Relaxed point defects in Sr2BiVO6 (Cmc21)

Each is one defect in a periodic cell, named by the atoms that it adds and removes. Nearby atoms may have rearranged, and its site needn't be the most stable one. Unless it was free, the lattice is the bulk crystal's, which may come from another functional.

One interstitial H atom (Bi6HO36Sr12V6, charge +1), loosely relaxed in r2SCAN:
61
Lattice="-4.7059 6.1489 -5.715 -4.7059 -6.1489 -5.715 -9.4117 0 5.715" pbc="T T T"
O -9.51 0.728 -9.48
Sr -7.554 -1.341 -8.564
O -15.473 -0.075 -7.06
O -12.784 -0.028 -7.069
O -6.084 -0.036 -7.075
O -9.471 2.404 -7.144
O -8.059 -3.08 -6.695
O -9.39 -0.675 -6.656
O -6.191 3.318 -6.644
V -9.423 -2.279 -6.005
Sr -7.615 1.424 -5.779
Sr -6.571 -4.771 -5.663
Sr -11.276 1.36 -5.702
Bi -14.111 -1.036 -5.592
Bi -4.753 -0.995 -5.616
O -9.409 -2.313 -4.284
O -6.102 0.263 -4.255
O -15.461 0.076 -4.219
O -12.759 0.074 -4.206
O -4.719 3.723 -4.216
O -6.082 -2.999 -3.865
O -12.728 -3.163 -3.79
O -3.309 -3.122 -3.827
O -9.388 0.705 -3.797
O -10.805 3.053 -3.803
O -8.046 3.097 -3.829
V -14.139 -3.884 -3.121
V -4.738 -3.804 -3.147
V -9.406 2.301 -3.132
Sr -7.556 -1.259 -2.878
Bi -4.783 1.156 -2.864
Sr -11.275 -1.365 -2.85
Bi -14.111 1.029 -2.753
Sr -12.274 4.805 -2.793
Sr -6.576 4.877 -2.846
Bi -9.46 -5.084 -2.705
O -14.152 -3.797 -1.4
O -5.869 -0.035 -1.387
O -9.41 2.336 -1.413
O -12.777 -0.094 -1.34
O -7.986 -3.023 -1.054
O -3.02 -0.528 -1.135
O -12.821 3.041 -0.963
O -6.12 3.144 -0.979
O -10.768 -3.024 -0.943
O -9.361 -0.666 -0.929
H -2.492 -1.298 -0.813
O -13.969 5.499 -0.789
V -9.348 -2.287 -0.314
V -14.126 3.882 -0.229
Sr -12.28 -4.808 0.01
Sr -11.264 1.363 -0.008
Sr -7.555 1.357 0.002
Bi -4.813 -1.101 0.256
O -9.29 -2.392 1.404
O -12.803 0.109 1.545
O -6.146 0.082 1.526
O -3.449 0.1 1.497
O -10.802 3.036 1.893
O -9.471 0.648 1.96
Sr -11.174 -1.358 2.623

One interstitial H atom (Bi6HO36Sr12V6, charge -1), loosely relaxed in r2SCAN:
61
Lattice="-4.7059 6.1489 -5.715 -4.7059 -6.1489 -5.715 -9.4117 0 5.715" pbc="T T T"
O -9.487 0.647 -9.523
Sr -7.473 -1.554 -8.602
O -6.135 -0.081 -7.182
O -15.487 -0.046 -7.109
O -12.769 0.005 -7.136
O -9.468 2.317 -7.143
O -6.114 3.111 -6.664
O -9.477 -0.586 -6.596
O -8.052 -2.923 -6.511
V -9.478 -2.181 -5.92
Sr -6.604 -4.798 -5.797
Sr -11.284 1.34 -5.697
Sr -7.606 1.316 -5.733
Bi -4.816 -1.082 -5.645
Bi -14.118 -1.029 -5.645
O -15.492 0.039 -4.286
O -6.128 0.001 -4.341
O -4.727 3.834 -4.273
O -9.472 -2.223 -4.204
O -12.785 0.041 -4.228
O -3.311 -3.195 -3.797
O -6.098 -3.12 -3.846
O -9.457 0.684 -3.773
O -10.828 3.041 -3.799
O -8.032 3.016 -3.76
O -12.447 -3.316 -3.654
V -13.988 -3.858 -3.151
V -4.737 -3.905 -3.147
V -9.443 2.28 -3.111
H -2.723 1.898 -2.955
Sr -12.277 4.819 -2.851
Sr -6.567 4.851 -2.867
Bi -9.444 -5.084 -2.789
Sr -11.272 -1.29 -2.777
Sr -7.533 -1.333 -2.849
Bi -14.173 1.021 -2.764
Bi -4.559 1.072 -2.804
O -14.133 -3.786 -1.432
O -3.385 -0.126 -1.373
O -12.833 -0.015 -1.363
O -9.48 2.3 -1.39
O -6.097 -0.132 -1.319
O -10.829 -3.007 -0.891
O -8.038 -3.028 -0.931
O -9.424 -0.668 -0.918
O -12.733 3.146 -0.923
O -6.157 3.206 -0.885
V -9.42 -2.264 -0.254
V -14.144 3.882 -0.278
Sr -12.295 -4.821 -0.009
Sr -7.555 1.331 -0.04
Bi -4.762 -1.06 0.099
Sr -11.321 1.365 0.12
O -12.832 -0.097 1.424
O -9.41 -2.297 1.469
O -6.086 0.057 1.49
O -3.385 0.099 1.451
O -10.401 3.28 1.701
O -9.439 0.7 1.896
Sr -11.294 -1.366 2.847
O -9.448 -0.668 4.77

One interstitial H atom (Bi6HO36Sr12V6, charge -2, atomic moments summing to 0.9 μB), loosely relaxed in r2SCAN:
61
Lattice="-4.7059 6.1489 -5.715 -4.7059 -6.1489 -5.715 -9.4117 0 5.715" pbc="T T T"
O -9.499 0.658 -9.536
Sr -7.468 -1.564 -8.607
O -6.135 -0.087 -7.175
O -15.481 -0.055 -7.099
O -12.763 -0.003 -7.134
O -9.47 2.332 -7.14
O -6.118 3.089 -6.691
O -9.476 -0.586 -6.6
O -8.053 -2.931 -6.512
V -9.479 -2.183 -5.92
Sr -6.588 -4.809 -5.808
Sr -11.279 1.345 -5.699
Sr -7.601 1.337 -5.737
Bi -4.817 -1.092 -5.632
Bi -14.115 -1.031 -5.625
O -15.493 0.049 -4.28
O -6.123 0.015 -4.337
O -9.473 -2.228 -4.2
O -12.78 0.053 -4.222
O -4.714 3.822 -4.243
O -6.113 -3.105 -3.857
O -3.31 -3.181 -3.807
O -9.447 0.688 -3.78
O -10.83 3.049 -3.81
O -8.029 3.041 -3.776
O -12.463 -3.287 -3.68
V -4.744 -3.888 -3.153
V -14.005 -3.848 -3.16
V -9.438 2.292 -3.116
H -2.7 1.874 -2.912
Sr -6.553 4.856 -2.883
Bi -9.439 -5.088 -2.774
Sr -11.276 -1.299 -2.777
Sr -7.539 -1.317 -2.849
Bi -14.171 1.028 -2.751
Bi -4.536 1.072 -2.794
Sr -12.297 4.811 -2.828
O -14.139 -3.769 -1.428
O -3.391 -0.142 -1.361
O -12.836 -0.03 -1.359
O -9.463 2.31 -1.388
O -6.104 -0.124 -1.312
O -8.033 -3.034 -0.954
O -10.831 -3.028 -0.904
O -9.433 -0.669 -0.924
O -12.721 3.115 -0.942
O -6.162 3.206 -0.889
V -9.42 -2.276 -0.258
V -14.141 3.863 -0.271
Sr -12.315 -4.83 -0.014
Sr -7.564 1.331 -0.02
Bi -4.774 -1.062 0.107
Sr -11.31 1.365 0.102
O -12.827 -0.09 1.426
O -9.41 -2.314 1.472
O -6.09 0.056 1.506
O -3.391 0.103 1.45
O -10.426 3.286 1.666
O -9.443 0.692 1.892
Sr -11.275 -1.363 2.863
O -9.443 -0.663 4.769

One interstitial H atom (Bi6HO36Sr12V6, atomic moments summing to 0.7 μB), loosely relaxed in r2SCAN:
61
Lattice="-4.7059 6.1489 -5.715 -4.7059 -6.1489 -5.715 -9.4117 0 5.715" pbc="T T T"
O -9.455 0.675 -9.479
Sr -7.54 -1.309 -8.54
O -15.469 -0.061 -7.07
O -12.776 -0.041 -7.101
O -6.041 0 -7.102
O -9.419 2.363 -7.13
O -8.058 -3.02 -6.647
O -9.385 -0.622 -6.624
O -6.107 3.216 -6.628
V -9.416 -2.219 -5.958
Sr -6.612 -4.816 -5.701
Sr -11.255 1.33 -5.727
Sr -7.552 1.377 -5.714
Bi -14.112 -1.027 -5.604
Bi -4.7 -1.027 -5.641
O -6.076 0.03 -4.273
O -12.756 0.073 -4.251
O -4.657 3.864 -4.26
O -9.377 -2.262 -4.239
O -15.453 0.08 -4.235
O -8.125 3.155 -3.889
O -12.734 -3.134 -3.777
O -6.111 -3.117 -3.816
O -3.324 -3.128 -3.836
O -9.384 0.724 -3.796
O -10.876 3.024 -3.788
V -14.147 -3.872 -3.131
V -4.72 -3.861 -3.136
V -9.442 2.322 -3.145
Sr -11.265 -1.334 -2.862
Sr -6.578 4.827 -2.861
Sr -7.518 -1.313 -2.833
Bi -14.093 1.066 -2.765
Bi -4.844 1.209 -2.843
Sr -12.3 4.847 -2.818
Bi -9.46 -5.065 -2.709
O -14.172 -3.835 -1.411
O -12.751 -0.038 -1.423
O -9.394 2.373 -1.427
O -5.935 -0.012 -1.331
O -7.994 -3.034 -0.992
O -2.995 -0.735 -1.016
O -12.728 3.127 -0.967
O -10.787 -3.008 -0.946
O -9.36 -0.663 -0.943
O -6.148 3.223 -0.866
O -14.02 5.527 -0.9
H -2.498 -1.531 -0.712
V -9.372 -2.272 -0.304
V -14.078 3.923 -0.266
Sr -12.285 -4.816 -0.001
Sr -11.272 1.379 -0.037
Sr -7.563 1.38 0.001
Bi -4.855 -1.106 0.264
O -9.349 -2.332 1.413
O -12.801 0.104 1.406
O -6.164 0.134 1.546
O -3.476 0.099 1.497
O -9.476 0.677 1.911
O -10.805 3.059 1.89
Sr -11.237 -1.304 2.641
